Crystal record: Co2WSi6 (C222)

This crystal was built from V2WSi6 (C222; itself a constructed crystal) by replacing V by Ta, then replacing Ta by Co.

Our DFT code relaxed the cell in r2SCAN, with our DFT code's soft PAW datasets, plane waves to 500 eV, Gaussian smearing of 0.1 eV. A copy was also relaxed with PBEsol (our DFT code) and the machine-learned potential SevenNet-0.

Computing times, on virtual CPUs of a shared Intel Xeon server
Method | k-points | One run
r2SCAN (our DFT code) | 8×8×5 | 89 s on 1 CPU
PBEsol (our DFT code) | 8×8×5 | 45 s on 1 CPU
SCAN+rVV10 (VASP) | 8×8×5 | not given
TPSS (VASP) | 8×8×5 | not given
SevenNet-0 | n/a | under 1 s on 1 CPU
PBEsol+DMFT (w2dynamics) | 8×8×6 | not given
One run is the wall time to compute the 9-atom cell from scratch, at fixed geometry with those k-points, plus any analysis of its bands, orbitals and charges, which differs between methods. DMFT's k-points and times are for primitive cells, which can have fewer atoms, and one run covers its bands and all the iterations of its loop.

A machine-learned potential finds that this structure, once disturbed, distorts and gains at least 87 meV per atom. The properties listed below are for a state with no moment on Co. The density of states is a broadened average over interpolated bands, and can be 20% or more from the value at the Fermi level itself.

Orthorhombic, C222 (No. 21), with a = 4.471 Å, b = 7.557 Å, c = 6.577 Å
Si 4g (0, 0.336, 0), 8l (0.249, 0.087, 0.346)
Co 4k (1/4, 1/4, 0.702)
W 2a (0, 0, 0)

Property | Method and value
Formation energy (eV/atom) | r2SCAN gives 0.035, PBEsol gives −0.188, SevenNet-0 gives −0.173
Volume per atom (Å³) | r2SCAN gives 12.34, PBEsol gives 12.37, SevenNet-0 gives 13.35
Density of states at E_F (states/eV per atom) | r2SCAN gives 0.70, PBEsol gives 0.74
Highest phonon at Γ (cm⁻¹) | r2SCAN gives 449, PBEsol gives 447, SevenNet-0 gives 444

It has no band gap in r2SCAN. Dynamical mean-field theory (PBEsol+DMFT in w2dynamics; U = 7.3 eV and J = 0.88 eV on Co d) describes the paramagnet at 600 K. Such results depend on U and J. The paramagnet is a Fermi liquid. It has a mass enhancement of 1.2 and no large unscreened d moment.

At 0 K, r2SCAN finds it unstable, with imaginary vibration at the zone centre (down to 42i cm⁻¹). In r2SCAN it is unstable against its elements.